Relaxed structures from a DFT study of an adlayer of CHC on Si-terminated TaSi2(10-12)

They can include metastable forms and reference structures, such as a clean host or a free molecule. Learned potentials proposed many of the starting structures, and made any amorphous part.

A slab (C2HSi60Ta27), relaxed in rev-vdW-DF2 with the first 45 atoms held:
90
Lattice="14.3049 0 0 -4.6427 10.6756 0 0 0 25" pbc="T T F"
Si 10.787 1.638 6
Si 6.519 2.264 6.038
Si -0.298 5.197 6
Si 9.74 5.822 6.038
Si 2.923 8.755 6
Si -1.344 9.381 6.038
Si 13.721 0.529 6.488
Si 2.636 4.087 6.488
Si 5.857 7.646 6.488
Ta 8.317 0.564 6.88
Si 4.068 1.101 6.86
Ta 11.538 4.123 6.88
Si 7.289 4.66 6.86
Ta 0.454 7.681 6.88
Si 10.509 8.218 6.86
Ta 0.257 3.004 7.31
Ta 3.478 6.563 7.31
Ta 6.698 10.121 7.31
Ta 1.67 0.107 7.74
Ta 4.891 3.665 7.74
Ta 8.112 7.224 7.74
Si 9.069 3.049 7.759
Si -2.015 6.607 7.759
Si 1.205 10.166 7.759
Si 12.182 1.921 8.132
Si 1.098 5.48 8.132
Si 4.319 9.038 8.132
Si 6.761 2.045 8.581
Si 2.493 2.671 8.62
Si 9.981 5.604 8.581
Si 5.714 6.229 8.62
Si -1.103 9.162 8.581
Si 8.935 9.788 8.62
Si 9.695 0.936 9.069
Si -1.389 4.494 9.069
Si 1.831 8.053 9.069
Si 0.042 1.508 9.442
Si 3.263 5.067 9.442
Si 6.483 8.625 9.442
Ta 4.291 0.971 9.461
Ta 7.512 4.53 9.461
Ta 10.733 8.088 9.461
Ta 10.536 3.411 9.891
Ta -0.548 6.97 9.891
Ta 2.672 10.528 9.891
Ta 11.946 0.513 10.301
Si 5.043 3.461 10.32
Ta 0.866 4.079 10.31
Si 8.264 6.999 10.312
Ta 4.09 7.631 10.306
Si -2.818 10.556 10.307
Si 8.187 2.324 10.69
Si 11.395 5.884 10.693
Si 0.31 9.439 10.685
Si 12.772 3.08 11.169
Si 1.685 6.635 11.205
Si 4.916 10.197 11.17
Si 2.7 2.471 11.318
Si 5.922 6.007 11.266
Si 9.125 9.563 11.261
Si 5.682 1.32 11.656
Si 8.871 4.926 11.718
Si -2.225 8.471 11.729
Ta 0.278 1.39 12.017
Ta 3.497 4.969 12.009
Ta 6.711 8.51 12.039
Si 10.391 1.924 12.198
Si -0.695 5.509 12.223
Si 2.521 9.091 12.171
Ta 3.308 0.216 12.379
Ta 6.571 3.765 12.376
Ta 9.757 7.342 12.391
Ta 7.904 0.933 12.84
Ta 11.135 4.473 12.832
Ta 0.059 8.052 12.819
Si 12.199 0.264 12.942
Si 0.916 3.787 12.955
Si 4.252 7.451 12.963
Si -3.715 9.777 13.233
Si 4.238 2.661 13.323
Si 7.349 6.204 13.257
Si 12.753 2.624 13.581
Si 8.876 3.325 13.619
Si -2.216 6.88 13.634
Si 4.91 9.803 13.581
Si 0.975 10.458 13.63
Si 1.918 6.51 13.745
C 2.243 4.659 13.942
C 3.485 4.073 14.289
H 4.149 4.578 15.003

A slab (C2HSi60Ta27), relaxed in rev-vdW-DF2 with the first 45 atoms held:
90
Lattice="14.3049 0 0 -4.6427 10.6756 0 0 0 25" pbc="T T F"
Si 10.787 1.638 6
Si 6.519 2.264 6.038
Si -0.298 5.197 6
Si 9.74 5.822 6.038
Si 2.923 8.755 6
Si -1.344 9.381 6.038
Si 13.721 0.529 6.488
Si 2.636 4.087 6.488
Si 5.857 7.646 6.488
Ta 8.317 0.564 6.88
Si 4.068 1.101 6.86
Ta 11.538 4.123 6.88
Si 7.289 4.66 6.86
Ta 0.454 7.681 6.88
Si 10.509 8.218 6.86
Ta 0.257 3.004 7.31
Ta 3.478 6.563 7.31
Ta 6.698 10.121 7.31
Ta 1.67 0.107 7.74
Ta 4.891 3.665 7.74
Ta 8.112 7.224 7.74
Si 9.069 3.049 7.759
Si -2.015 6.607 7.759
Si 1.205 10.166 7.759
Si 12.182 1.921 8.132
Si 1.098 5.48 8.132
Si 4.319 9.038 8.132
Si 6.761 2.045 8.581
Si 2.493 2.671 8.62
Si 9.981 5.604 8.581
Si 5.714 6.229 8.62
Si -1.103 9.162 8.581
Si 8.935 9.788 8.62
Si 9.695 0.936 9.069
Si -1.389 4.494 9.069
Si 1.831 8.053 9.069
Si 0.042 1.508 9.442
Si 3.263 5.067 9.442
Si 6.483 8.625 9.442
Ta 4.291 0.971 9.461
Ta 7.512 4.53 9.461
Ta 10.733 8.088 9.461
Ta 10.536 3.411 9.891
Ta -0.548 6.97 9.891
Ta 2.672 10.528 9.891
Ta 11.947 0.504 10.321
Si 5.052 3.444 10.316
Ta 0.865 4.07 10.298
Si 8.26 6.996 10.307
Ta 4.083 7.629 10.294
Si -2.816 10.56 10.341
Si 8.181 2.327 10.699
Si 11.405 5.878 10.689
Si 0.335 9.428 10.682
Si 2.709 2.475 11.243
Si 12.784 3.07 11.175
Si 1.684 6.636 11.161
Si 9.184 9.563 11.151
Si 4.915 10.19 11.165
Si 5.92 6.015 11.253
Si 5.666 1.335 11.714
Si 8.869 4.909 11.716
Si -2.206 8.448 11.683
Ta 3.503 4.982 12.024
Ta 6.72 8.509 12.027
Ta 0.303 1.349 12.077
Si 10.386 1.941 12.178
Si -0.689 5.484 12.219
Si 2.55 9.032 12.204
Ta 6.55 3.789 12.391
Ta 9.76 7.317 12.375
Ta 3.342 0.246 12.455
Ta 7.923 0.914 12.848
Ta 11.142 4.462 12.825
Ta 0.043 8.053 12.842
Si 1.096 3.844 12.936
Si 4.353 7.411 12.936
Si 12.214 0.249 12.996
Si 4.218 2.719 13.189
Si 7.36 6.206 13.243
Si 9.627 9.645 13.52
Si 12.724 2.608 13.599
Si 8.879 3.312 13.619
Si 1.705 6.241 13.572
Si -2.219 6.862 13.618
Si 4.976 9.822 13.573
Si 1.065 10.405 13.634
C 1.371 0.328 13.697
C 2.477 0.294 14.433
H 2.71 0.173 15.491

A slab (C2HSi60Ta27), relaxed in rev-vdW-DF2 with the first 45 atoms held:
90
Lattice="14.3049 0 0 -4.6427 10.6756 0 0 0 25" pbc="T T F"
Si 10.787 1.638 6
Si 6.519 2.264 6.038
Si -0.298 5.197 6
Si 9.74 5.822 6.038
Si 2.923 8.755 6
Si -1.344 9.381 6.038
Si 13.721 0.529 6.488
Si 2.636 4.087 6.488
Si 5.857 7.646 6.488
Ta 8.317 0.564 6.88
Si 4.068 1.101 6.86
Ta 11.538 4.123 6.88
Si 7.289 4.66 6.86
Ta 0.454 7.681 6.88
Si 10.509 8.218 6.86
Ta 0.257 3.004 7.31
Ta 3.478 6.563 7.31
Ta 6.698 10.121 7.31
Ta 1.67 0.107 7.74
Ta 4.891 3.665 7.74
Ta 8.112 7.224 7.74
Si 9.069 3.049 7.759
Si -2.015 6.607 7.759
Si 1.205 10.166 7.759
Si 12.182 1.921 8.132
Si 1.098 5.48 8.132
Si 4.319 9.038 8.132
Si 6.761 2.045 8.581
Si 2.493 2.671 8.62
Si 9.981 5.604 8.581
Si 5.714 6.229 8.62
Si -1.103 9.162 8.581
Si 8.935 9.788 8.62
Si 9.695 0.936 9.069
Si -1.389 4.494 9.069
Si 1.831 8.053 9.069
Si 0.042 1.508 9.442
Si 3.263 5.067 9.442
Si 6.483 8.625 9.442
Ta 4.291 0.971 9.461
Ta 7.512 4.53 9.461
Ta 10.733 8.088 9.461
Ta 10.536 3.411 9.891
Ta -0.548 6.97 9.891
Ta 2.672 10.528 9.891
Ta 11.95 0.514 10.334
Si 5.057 3.444 10.315
Ta 0.864 4.065 10.3
Si 8.249 6.993 10.301
Ta 4.081 7.629 10.295
Si -2.798 10.573 10.342
Si 8.186 2.321 10.699
Si 11.41 5.881 10.689
Si 0.328 9.427 10.691
Si 2.75 2.485 11.161
Si 12.779 3.067 11.174
Si 1.677 6.645 11.176
Si 9.168 9.556 11.157
Si 4.915 10.193 11.167
Si 5.909 6.011 11.26
Si 5.674 1.339 11.7
Si 8.861 4.896 11.714
Si -2.222 8.478 11.721
Ta 3.482 4.972 12.032
Ta 6.708 8.506 12.023
Ta 0.344 1.416 12.078
Si 10.393 1.942 12.193
Si -0.714 5.513 12.218
Si 2.534 9.042 12.211
Ta 3.307 0.299 12.448
Ta 6.556 3.785 12.393
Ta 9.749 7.304 12.354
Ta 7.915 0.914 12.849
Ta 11.135 4.47 12.823
Si 1.054 3.896 12.918
Si 4.337 7.41 12.932
Ta 0.033 8.053 12.855
Si 12.277 0.239 13.011
Si 4.211 2.708 13.144
Si 7.36 6.208 13.241
Si 9.722 9.583 13.534
Si 12.752 2.654 13.599
Si 8.874 3.306 13.627
Si 1.71 6.263 13.59
Si -2.246 6.887 13.629
Si 4.985 9.829 13.571
Si 1.017 10.432 13.63
C 1.423 0.107 13.674
C 1.935 1.32 13.955
H 1.918 1.936 14.854

A slab (C2HSi60Ta27), relaxed in rev-vdW-DF2 with the first 45 atoms held:
90
Lattice="14.3049 0 0 -4.6427 10.6756 0 0 0 25" pbc="T T F"
Si 10.787 1.638 6
Si 6.519 2.264 6.038
Si -0.298 5.197 6
Si 9.74 5.822 6.038
Si 2.923 8.755 6
Si -1.344 9.381 6.038
Si 13.721 0.529 6.488
Si 2.636 4.087 6.488
Si 5.857 7.646 6.488
Ta 8.317 0.564 6.88
Si 4.068 1.101 6.86
Ta 11.538 4.123 6.88
Si 7.289 4.66 6.86
Ta 0.454 7.681 6.88
Si 10.509 8.218 6.86
Ta 0.257 3.004 7.31
Ta 3.478 6.563 7.31
Ta 6.698 10.121 7.31
Ta 1.67 0.107 7.74
Ta 4.891 3.665 7.74
Ta 8.112 7.224 7.74
Si 9.069 3.049 7.759
Si -2.015 6.607 7.759
Si 1.205 10.166 7.759
Si 12.182 1.921 8.132
Si 1.098 5.48 8.132
Si 4.319 9.038 8.132
Si 6.761 2.045 8.581
Si 2.493 2.671 8.62
Si 9.981 5.604 8.581
Si 5.714 6.229 8.62
Si -1.103 9.162 8.581
Si 8.935 9.788 8.62
Si 9.695 0.936 9.069
Si -1.389 4.494 9.069
Si 1.831 8.053 9.069
Si 0.042 1.508 9.442
Si 3.263 5.067 9.442
Si 6.483 8.625 9.442
Ta 4.291 0.971 9.461
Ta 7.512 4.53 9.461
Ta 10.733 8.088 9.461
Ta 10.536 3.411 9.891
Ta -0.548 6.97 9.891
Ta 2.672 10.528 9.891
Ta 11.949 0.494 10.341
Si 5.045 3.441 10.307
Ta 0.865 4.068 10.298
Si 8.263 7.01 10.332
Ta 4.08 7.623 10.308
Si -2.802 10.557 10.31
Si 8.18 2.33 10.7
Si 11.419 5.859 10.686
Si 0.312 9.441 10.695
Si 2.715 2.456 11.245
Si 12.764 3.072 11.182
Si 5.936 6.004 11.217
Si 1.696 6.638 11.171
Si 9.224 9.62 11.152
Si 4.907 10.23 11.2
Si 5.653 1.358 11.708
Si 8.857 4.947 11.743
Si -2.216 8.445 11.707
Ta 0.306 1.426 12.018
Ta 3.498 4.961 12.031
Ta 6.703 8.522 12.029
Si -0.689 5.494 12.201
Si 2.522 9.033 12.164
Si 10.387 1.913 12.252
Ta 3.343 0.225 12.387
Ta 6.543 3.773 12.374
Ta 9.67 7.431 12.483
Ta 7.904 0.907 12.839
Ta 0.034 8.023 12.839
Si 1.117 3.851 12.931
Ta 11.134 4.486 12.851
Si 12.323 0.479 12.991
Si 4.402 7.285 12.974
Si 4.152 2.661 13.236
Si -3.602 9.861 13.194
Si 7.215 6.179 13.332
Si 12.972 2.87 13.61
Si 8.879 3.301 13.631
Si 1.673 6.219 13.574
Si -2.239 6.874 13.633
C 8.355 8.5 13.633
Si 4.669 9.579 13.575
Si 1.009 10.41 13.612
C 7.497 9.523 14.006
H 7.021 9.595 14.992

A slab (C2HSi60Ta27), relaxed in rev-vdW-DF2 with the first 45 atoms held:
90
Lattice="14.3049 0 0 -4.6427 10.6756 0 0 0 25" pbc="T T F"
Si 10.787 1.638 6
Si 6.519 2.264 6.038
Si -0.298 5.197 6
Si 9.74 5.822 6.038
Si 2.923 8.755 6
Si -1.344 9.381 6.038
Si 13.721 0.529 6.488
Si 2.636 4.087 6.488
Si 5.857 7.646 6.488
Ta 8.317 0.564 6.88
Si 4.068 1.101 6.86
Ta 11.538 4.123 6.88
Si 7.289 4.66 6.86
Ta 0.454 7.681 6.88
Si 10.509 8.218 6.86
Ta 0.257 3.004 7.31
Ta 3.478 6.563 7.31
Ta 6.698 10.121 7.31
Ta 1.67 0.107 7.74
Ta 4.891 3.665 7.74
Ta 8.112 7.224 7.74
Si 9.069 3.049 7.759
Si -2.015 6.607 7.759
Si 1.205 10.166 7.759
Si 12.182 1.921 8.132
Si 1.098 5.48 8.132
Si 4.319 9.038 8.132
Si 6.761 2.045 8.581
Si 2.493 2.671 8.62
Si 9.981 5.604 8.581
Si 5.714 6.229 8.62
Si -1.103 9.162 8.581
Si 8.935 9.788 8.62
Si 9.695 0.936 9.069
Si -1.389 4.494 9.069
Si 1.831 8.053 9.069
Si 0.042 1.508 9.442
Si 3.263 5.067 9.442
Si 6.483 8.625 9.442
Ta 4.291 0.971 9.461
Ta 7.512 4.53 9.461
Ta 10.733 8.088 9.461
Ta 10.536 3.411 9.891
Ta -0.548 6.97 9.891
Ta 2.672 10.528 9.891
Ta 11.948 0.512 10.297
Si 5.056 3.441 10.337
Ta 0.861 4.081 10.299
Si 8.266 6.989 10.316
Ta 4.085 7.634 10.304
Si -2.826 10.555 10.306
Si 8.165 2.331 10.712
Si 11.393 5.887 10.695
Si 0.315 9.431 10.705
Si 4.921 10.181 11.14
Si 2.695 2.457 11.201
Si 12.781 3.078 11.157
Si 1.693 6.635 11.185
Si 5.905 5.998 11.257
Si 9.135 9.567 11.259
Si 5.64 1.293 11.646
Si -2.221 8.474 11.721
Si 8.849 4.884 11.753
Ta 0.285 1.403 12.022
Ta 3.5 4.954 12.03
Ta 6.72 8.515 12.026
Si 10.404 1.917 12.171
Si -0.687 5.48 12.211
Si 2.517 9.057 12.236
Ta 3.282 0.248 12.389
Ta 9.756 7.334 12.395
Ta 6.514 3.714 12.553
Ta 11.149 4.477 12.826
Ta 0.044 8.012 12.844
Si 12.205 0.293 12.93
Ta 7.914 0.936 12.859
Si 1.126 3.81 12.943
Si 4.308 7.38 12.944
Si 7.367 6.258 13.222
Si -3.724 9.781 13.239
Si 4.006 2.674 13.262
Si 4.931 9.767 13.548
Si 12.826 2.699 13.564
Si 1.633 6.157 13.594
Si -2.219 6.884 13.632
Si 0.872 10.436 13.639
Si 8.99 3.281 13.684
C 6.454 2.323 14.054
C 6.464 1.081 14.662
H 6.701 0.908 15.716

A slab (C8H4Si60Ta27), relaxed in rev-vdW-DF2 with the first 45 atoms held:
99
Lattice="14.3049 0 0 -4.6427 10.6756 0 0 0 25" pbc="T T F"
Si 10.787 1.638 6
Si 6.519 2.264 6.038
Si -0.298 5.197 6
Si 9.74 5.822 6.038
Si 2.923 8.755 6
Si -1.344 9.381 6.038
Si 13.721 0.529 6.488
Si 2.636 4.087 6.488
Si 5.857 7.646 6.488
Ta 8.317 0.564 6.88
Si 4.068 1.101 6.86
Ta 11.538 4.123 6.88
Si 7.289 4.66 6.86
Ta 0.454 7.681 6.88
Si 10.509 8.218 6.86
Ta 0.257 3.004 7.31
Ta 3.478 6.563 7.31
Ta 6.698 10.121 7.31
Ta 1.67 0.107 7.74
Ta 4.891 3.665 7.74
Ta 8.112 7.224 7.74
Si 9.069 3.049 7.759
Si -2.015 6.607 7.759
Si 1.205 10.166 7.759
Si 12.182 1.921 8.132
Si 1.098 5.48 8.132
Si 4.319 9.038 8.132
Si 6.761 2.045 8.581
Si 2.493 2.671 8.62
Si 9.981 5.604 8.581
Si 5.714 6.229 8.62
Si -1.103 9.162 8.581
Si 8.935 9.788 8.62
Si 9.695 0.936 9.069
Si -1.389 4.494 9.069
Si 1.831 8.053 9.069
Si 0.042 1.508 9.442
Si 3.263 5.067 9.442
Si 6.483 8.625 9.442
Ta 4.291 0.971 9.461
Ta 7.512 4.53 9.461
Ta 10.733 8.088 9.461
Ta 10.536 3.411 9.891
Ta -0.548 6.97 9.891
Ta 2.672 10.528 9.891
Ta 11.949 0.504 10.305
Si 5.049 3.474 10.323
Ta 0.868 4.08 10.319
Si 8.249 7.025 10.32
Ta 4.075 7.633 10.307
Si -2.815 10.581 10.306
Si 8.182 2.319 10.68
Si 11.41 5.866 10.678
Si 0.325 9.429 10.684
Si 12.782 3.038 11.163
Si 1.67 6.626 11.2
Si 4.896 10.171 11.183
Si 2.691 2.461 11.322
Si 5.912 6.016 11.285
Si 9.123 9.573 11.311
Si 8.887 4.901 11.631
Si -2.154 8.431 11.635
Si 5.689 1.335 11.663
Ta 0.28 1.381 12.025
Ta 3.48 4.953 12.014
Ta 6.696 8.508 12.008
Si 10.39 1.956 12.165
Si -0.751 5.554 12.197
Si 2.515 9.091 12.19
Ta 3.335 0.197 12.361
Ta 6.58 3.783 12.406
Ta 9.806 7.306 12.365
Ta 7.916 0.93 12.819
Ta 11.119 4.484 12.827
Ta 0.05 8.069 12.845
Si 11.928 0.225 12.963
Si 0.834 3.812 12.969
Si 4.074 7.335 12.961
Si 4.221 2.655 13.325
Si -3.645 9.768 13.31
Si 8.861 3.282 13.618
Si 0.985 10.484 13.629
Si 12.944 2.873 13.73
Si 7.6 6.091 13.723
Si 5.058 9.969 13.724
Si 1.857 6.463 13.752
Si -2.196 7.056 13.788
C 13.275 1.04 13.939
C 2.18 4.622 13.95
C 5.419 8.137 13.926
C 10.544 6.043 14.153
C 0.221 0.473 14.297
C 3.439 4.061 14.281
C 6.695 7.638 14.275
C 9.277 6.556 14.509
H 7.312 8.261 14.939
H 0.867 0.987 15.021
H 4.094 4.577 14.996
H 9.183 7.351 15.263

A slab (C8H4Si60Ta27), relaxed in rev-vdW-DF2 with the first 45 atoms held:
99
Lattice="14.3049 0 0 -4.6427 10.6756 0 0 0 25" pbc="T T F"
Si 10.787 1.638 6
Si 6.519 2.264 6.038
Si -0.298 5.197 6
Si 9.74 5.822 6.038
Si 2.923 8.755 6
Si -1.344 9.381 6.038
Si 13.721 0.529 6.488
Si 2.636 4.087 6.488
Si 5.857 7.646 6.488
Ta 8.317 0.564 6.88
Si 4.068 1.101 6.86
Ta 11.538 4.123 6.88
Si 7.289 4.66 6.86
Ta 0.454 7.681 6.88
Si 10.509 8.218 6.86
Ta 0.257 3.004 7.31
Ta 3.478 6.563 7.31
Ta 6.698 10.121 7.31
Ta 1.67 0.107 7.74
Ta 4.891 3.665 7.74
Ta 8.112 7.224 7.74
Si 9.069 3.049 7.759
Si -2.015 6.607 7.759
Si 1.205 10.166 7.759
Si 12.182 1.921 8.132
Si 1.098 5.48 8.132
Si 4.319 9.038 8.132
Si 6.761 2.045 8.581
Si 2.493 2.671 8.62
Si 9.981 5.604 8.581
Si 5.714 6.229 8.62
Si -1.103 9.162 8.581
Si 8.935 9.788 8.62
Si 9.695 0.936 9.069
Si -1.389 4.494 9.069
Si 1.831 8.053 9.069
Si 0.042 1.508 9.442
Si 3.263 5.067 9.442
Si 6.483 8.625 9.442
Ta 4.291 0.971 9.461
Ta 7.512 4.53 9.461
Ta 10.733 8.088 9.461
Ta 10.536 3.411 9.891
Ta -0.548 6.97 9.891
Ta 2.672 10.528 9.891
Ta 11.953 0.522 10.319
Si 5.03 3.455 10.295
Ta 0.86 4.077 10.313
Si 8.267 7.015 10.324
Ta 4.088 7.639 10.313
Si -2.823 10.569 10.312
Si 8.186 2.3 10.689
Si 11.382 5.89 10.697
Si 0.32 9.43 10.674
Si 12.758 3.064 11.184
Si 1.685 6.623 11.184
Si 4.908 10.173 11.197
Si 2.678 2.451 11.32
Si 5.909 6.028 11.273
Si 9.12 9.57 11.317
Si 8.905 4.802 11.572
Si 5.687 1.315 11.664
Si -2.19 8.407 11.697
Ta 0.254 1.395 12.019
Ta 3.5 4.948 12.02
Ta 6.724 8.498 12.027
Si -0.71 5.526 12.15
Si 10.362 2.001 12.208
Si 2.515 9.089 12.194
Ta 3.33 0.179 12.363
Ta 6.504 3.777 12.35
Ta 9.744 7.259 12.487
Ta 7.912 0.912 12.831
Ta 0.063 8.059 12.81
Ta 11.082 4.555 12.888
Si 11.914 0.257 12.98
Si 0.842 3.806 12.971
Si 4.084 7.354 12.973
Si 4.197 2.629 13.303
Si -3.666 9.792 13.29
Si 7.373 6.131 13.369
Si 8.7 3.316 13.647
Si 0.983 10.482 13.64
Si 12.942 2.92 13.737
Si 1.863 6.451 13.735
Si -2.093 6.862 13.698
Si 5.081 9.996 13.757
C 2.194 4.615 13.95
C 5.434 8.162 13.95
C 13.265 1.077 13.953
C 9.475 5.947 14.03
C 0.213 0.498 14.29
C 3.446 4.037 14.284
C 6.698 7.599 14.284
C 9.624 4.686 14.64
H 0.878 1.008 15
H 4.106 4.54 15.003
H 7.366 8.104 14.994
H 9.779 4.549 15.715

A slab (C8H4Si60Ta27), relaxed in rev-vdW-DF2 with the first 45 atoms held:
99
Lattice="14.3049 0 0 -4.6427 10.6756 0 0 0 25" pbc="T T F"
Si 10.787 1.638 6
Si 6.519 2.264 6.038
Si -0.298 5.197 6
Si 9.74 5.822 6.038
Si 2.923 8.755 6
Si -1.344 9.381 6.038
Si 13.721 0.529 6.488
Si 2.636 4.087 6.488
Si 5.857 7.646 6.488
Ta 8.317 0.564 6.88
Si 4.068 1.101 6.86
Ta 11.538 4.123 6.88
Si 7.289 4.66 6.86
Ta 0.454 7.681 6.88
Si 10.509 8.218 6.86
Ta 0.257 3.004 7.31
Ta 3.478 6.563 7.31
Ta 6.698 10.121 7.31
Ta 1.67 0.107 7.74
Ta 4.891 3.665 7.74
Ta 8.112 7.224 7.74
Si 9.069 3.049 7.759
Si -2.015 6.607 7.759
Si 1.205 10.166 7.759
Si 12.182 1.921 8.132
Si 1.098 5.48 8.132
Si 4.319 9.038 8.132
Si 6.761 2.045 8.581
Si 2.493 2.671 8.62
Si 9.981 5.604 8.581
Si 5.714 6.229 8.62
Si -1.103 9.162 8.581
Si 8.935 9.788 8.62
Si 9.695 0.936 9.069
Si -1.389 4.494 9.069
Si 1.831 8.053 9.069
Si 0.042 1.508 9.442
Si 3.263 5.067 9.442
Si 6.483 8.625 9.442
Ta 4.291 0.971 9.461
Ta 7.512 4.53 9.461
Ta 10.733 8.088 9.461
Ta 10.536 3.411 9.891
Ta -0.548 6.97 9.891
Ta 2.672 10.528 9.891
Ta 11.946 0.504 10.33
Si 5.028 3.457 10.305
Ta 0.857 4.074 10.304
Si 8.267 7.007 10.335
Ta 4.091 7.641 10.316
Si -2.819 10.553 10.333
Si 8.178 2.305 10.69
Si 11.385 5.886 10.704
Si 0.325 9.431 10.669
Si 12.775 3.054 11.143
Si 9.178 9.549 11.147
Si 1.68 6.634 11.189
Si 4.917 10.172 11.212
Si 2.712 2.47 11.288
Si 5.914 6.025 11.268
Si 8.917 4.802 11.57
Si 5.682 1.295 11.701
Si -2.229 8.425 11.727
Ta 3.484 4.955 12.023
Ta 6.735 8.499 12.026
Ta 0.263 1.309 12.067
Si 10.341 1.986 12.14
Si -0.718 5.5 12.188
Si 2.519 9.084 12.175
Ta 3.315 0.217 12.443
Ta 6.517 3.77 12.354
Ta 9.75 7.244 12.493
Ta 7.927 0.909 12.84
Ta 0.058 8.066 12.815
Si 0.867 3.761 12.936
Ta 11.098 4.512 12.877
Si 4.093 7.391 12.973
Si 12.141 0.283 13.054
Si 4.225 2.675 13.3
Si 7.368 6.126 13.358
Si 9.555 9.655 13.532
Si 12.761 2.65 13.579
Si 8.715 3.309 13.637
C 1.352 0.295 13.68
Si 1.851 6.445 13.734
Si -2.105 6.85 13.711
Si 1.063 10.416 13.674
Si 5.185 10.07 13.758
C 2.183 4.601 13.941
C 9.526 5.916 14.038
C 5.469 8.211 13.954
C 3.445 4.047 14.292
C 6.694 7.585 14.296
C 2.462 0.267 14.416
C 9.645 4.663 14.647
H 4.093 4.578 15.001
H 7.386 8.077 14.994
H 2.685 0.128 15.475
H 9.838 4.506 15.712

A slab (C8H4Si60Ta27), relaxed in rev-vdW-DF2 with the first 45 atoms held:
99
Lattice="14.3049 0 0 -4.6427 10.6756 0 0 0 25" pbc="T T F"
Si 10.787 1.638 6
Si 6.519 2.264 6.038
Si -0.298 5.197 6
Si 9.74 5.822 6.038
Si 2.923 8.755 6
Si -1.344 9.381 6.038
Si 13.721 0.529 6.488
Si 2.636 4.087 6.488
Si 5.857 7.646 6.488
Ta 8.317 0.564 6.88
Si 4.068 1.101 6.86
Ta 11.538 4.123 6.88
Si 7.289 4.66 6.86
Ta 0.454 7.681 6.88
Si 10.509 8.218 6.86
Ta 0.257 3.004 7.31
Ta 3.478 6.563 7.31
Ta 6.698 10.121 7.31
Ta 1.67 0.107 7.74
Ta 4.891 3.665 7.74
Ta 8.112 7.224 7.74
Si 9.069 3.049 7.759
Si -2.015 6.607 7.759
Si 1.205 10.166 7.759
Si 12.182 1.921 8.132
Si 1.098 5.48 8.132
Si 4.319 9.038 8.132
Si 6.761 2.045 8.581
Si 2.493 2.671 8.62
Si 9.981 5.604 8.581
Si 5.714 6.229 8.62
Si -1.103 9.162 8.581
Si 8.935 9.788 8.62
Si 9.695 0.936 9.069
Si -1.389 4.494 9.069
Si 1.831 8.053 9.069
Si 0.042 1.508 9.442
Si 3.263 5.067 9.442
Si 6.483 8.625 9.442
Ta 4.291 0.971 9.461
Ta 7.512 4.53 9.461
Ta 10.733 8.088 9.461
Ta 10.536 3.411 9.891
Ta -0.548 6.97 9.891
Ta 2.672 10.528 9.891
Ta 11.95 0.516 10.309
Si 5.034 3.45 10.321
Ta 0.858 4.08 10.311
Si 8.271 7.002 10.33
Ta 4.091 7.645 10.318
Si -2.83 10.548 10.299
Si 8.162 2.313 10.699
Si 11.385 5.894 10.695
Si 0.309 9.419 10.688
Si 12.773 3.071 11.145
Si 1.695 6.622 11.197
Si 9.116 9.549 11.247
Si 4.911 10.169 11.191
Si 2.681 2.465 11.275
Si 5.904 6.033 11.279
Si 5.674 1.221 11.583
Si 8.91 4.788 11.593
Si -2.228 8.436 11.767
Ta 0.24 1.367 12.025
Ta 3.505 4.943 12.03
Ta 6.731 8.516 12.024
Si 10.371 1.98 12.151
Si -0.7 5.496 12.18
Si 2.506 9.111 12.216
Ta 3.258 0.219 12.372
Ta 6.506 3.72 12.465
Ta 9.751 7.276 12.485
Ta 0.066 8.031 12.823
Ta 7.869 0.982 12.893
Si 0.892 3.759 12.95
Ta 11.107 4.551 12.872
Si 12.095 0.362 12.979
Si 4.085 7.399 12.993
Si -3.733 9.792 13.207
Si 7.365 6.175 13.332
Si 4.147 2.575 13.363
Si 12.814 2.712 13.577
Si 8.864 3.293 13.657
Si -2.067 6.838 13.718
Si 5.165 10.086 13.738
Si 0.847 10.423 13.659
Si 1.878 6.439 13.751
C 2.211 4.595 13.947
C 6.228 2.397 14.004
C 9.512 5.95 14.031
C 5.463 8.232 13.953
C 3.474 4.034 14.288
C 6.701 7.619 14.293
C 6.384 1.147 14.64
C 9.632 4.712 14.668
H 4.137 4.537 15.004
H 7.389 8.104 14.999
H 6.509 1.049 15.723
H 9.831 4.592 15.737
